Relaxed crystal structures

Sn2Ge (R-3m), relaxed in r2SCAN:
{"group": "R-3m", "cell": {"a": 5.4, "c": 8.733}, "sites": [["Sn", "6c", 0, 0, 0.324], ["Ge", "3a", 0, 0, 0]]}

Sn2Ge (Cc), relaxed in r2SCAN:
{"group": "Cc", "cell": {"a": 7.683, "b": 13.32, "c": 7.672, "beta": 109.35}, "sites": [["Sn", "4a", 0, 0.0847, 0], ["Ge", "4a", 0.0003, 0.417, 0.0001], ["Ge", "4a", 0.0005, 0.7459, -0.0006], ["Sn", "4a", 0.3898, 0.082, 0.1314], ["Sn", "4a", 0.3653, 0.4074, 0.1125], ["Sn", "4a", 0.3697, 0.7583, 0.1293]]}

Sn2Ge (Pnma), relaxed in r2SCAN:
{"group": "Pnma", "cell": {"a": 13.315, "b": 4.432, "c": 6.286}, "sites": [["Sn", "4c", -0.0025, 0.25, 0.1368], ["Ge", "4c", 0.3291, 0.25, 0.1379], ["Sn", "4c", 0.6718, 0.25, 0.1015]]}

Sn2Ge (R3m), relaxed in r2SCAN:
{"group": "R3m", "cell": {"a": 13.315, "c": 32.605}, "sites": [["Sn", "3a", 0, 0, 0], ["Ge", "3a", 0, 0, 0.6703], ["Sn", "3a", 0, 0, 0.3369], ["Ge", "9b", 0.1103, -0.1103, 0.8893], ["Ge", "9b", 0.2227, -0.2227, 0.777], ["Sn", "9b", -0.1055, 0.1055, 0.7757], ["Sn", "9b", 0.1079, -0.1079, 0.5546], ["Sn", "9b", -0.2173, 0.2173, 0.5544], ["Sn", "9b", -0.1084, 0.1084, 0.4457], ["Ge", "18c", 0.3312, 0.3335, 0.6666], ["Sn", "3a", 0, 0, 0.0869], ["Ge", "3a", 0, 0, 0.7459], ["Ge", "3a", 0, 0, 0.4183], ["Sn", "9b", 0.1158, -0.1158, 0.9709], ["Sn", "9b", 0.2171, -0.2171, 0.8584], ["Sn", "9b", -0.1074, 0.1074, 0.8627], ["Sn", "9b", 0.1099, -0.1099, 0.6418], ["Sn", "9b", -0.217, 0.217, 0.6416], ["Ge", "9b", -0.1088, 0.1088, 0.5271], ["Sn", "18c", 0.3299, 0.3371, 0.7481]]}

Sn2Ge (P-3), relaxed in r2SCAN:
{"group": "P-3", "cell": {"a": 7.998, "c": 40.302}, "sites": [["Ge", "2d", "1/3", "2/3", 0.012], ["Ge", "6g", 0.843, 0.6637, 0.0097], ["Ge", "2d", "1/3", "2/3", 0.073], ["Ge", "6g", 0.8446, 0.6636, 0.0708], ["Ge", "2c", 0, 0, 0.0891], ["Ge", "6g", 0.4836, 0.0005, 0.0934], ["Sn", "6g", 0.3657, -0.0005, 0.1569], ["Sn", "2c", 0, 0, 0.1558], ["Sn", "2d", "1/3", "2/3", 0.1872], ["Sn", "2d", "2/3", "1/3", 0.1869], ["Sn", "2c", 0, 0, 0.2413], ["Sn", "2d", "1/3", "2/3", 0.257], ["Sn", "2d", "2/3", "1/3", 0.2567], ["Sn", "6g", 0.684, 0.0002, 0.2755], ["Sn", "6g", 0.6705, 0, 0.3462], ["Sn", "6g", 0.3357, -0.0001, 0.3702], ["Sn", "6g", 0.334, 0, 0.4408], ["Sn", "2c", 0, 0, 0.4646], ["Sn", "2d", "1/3", "2/3", 0.4648], ["Sn", "2d", "2/3", "1/3", 0.4647]]}

Sn2Ge (C2/m), relaxed in r2SCAN:
{"group": "C2/m", "cell": {"a": 7.676, "b": 13.318, "c": 10.879, "beta": 89.93}, "sites": [["Sn", "4i", -0.0123, 0, 0.1306], ["Sn", "8j", 0.0055, 0.3263, 0.1307], ["Sn", "4i", 0.3341, 0, 0.2218], ["Ge", "8j", 0.3323, 0.334, 0.2108], ["Ge", "4i", 0.3468, 0, 0.4658], ["Sn", "8j", 0.3265, 0.3398, 0.4547]]}

Sn2Ge (P-1), relaxed in r2SCAN:
{"group": "P-1", "cell": {"a": 7.683, "b": 7.685, "c": 7.687, "alpha": 80.43, "beta": 109.41, "gamma": 120.02}, "sites": [["Sn", "2i", 0.0787, 0.0119, 0.1966], ["Sn", "2i", 0.3878, 0.6716, 0.195], ["Sn", "2i", 0.7307, 0.3163, 0.1967], ["Ge", "2i", 0.4422, -0.0003, 0.3279], ["Ge", "2i", 0.1052, 0.3351, 0.309], ["Sn", "2i", 0.7747, 0.6648, 0.3271]]}

Sn2Ge (Cmcm), relaxed in r2SCAN:
{"group": "Cmcm", "cell": {"a": 13.302, "b": 7.668, "c": 21.788}, "sites": [["Sn", "8f", 0, 0.486, 0.1844], ["Sn", "16h", 0.3256, 0.5061, 0.1843], ["Sn", "8f", 0, 0.8343, 0.1396], ["Ge", "16h", 0.334, 0.8322, 0.1438], ["Ge", "8f", 0, 0.8469, 0.0175], ["Sn", "16h", 0.3399, 0.8264, 0.0224]]}

Sn (P42/ncm), relaxed in r2SCAN:
{"group": "P4_2/ncm", "origin": 2, "cell": {"a": 6.242, "c": 11.176}, "sites": [["Sn", "4b", 0.75, 0.25, 0.75], ["Sn", "8i", 0.0872, 0.0872, 0.1069]]}
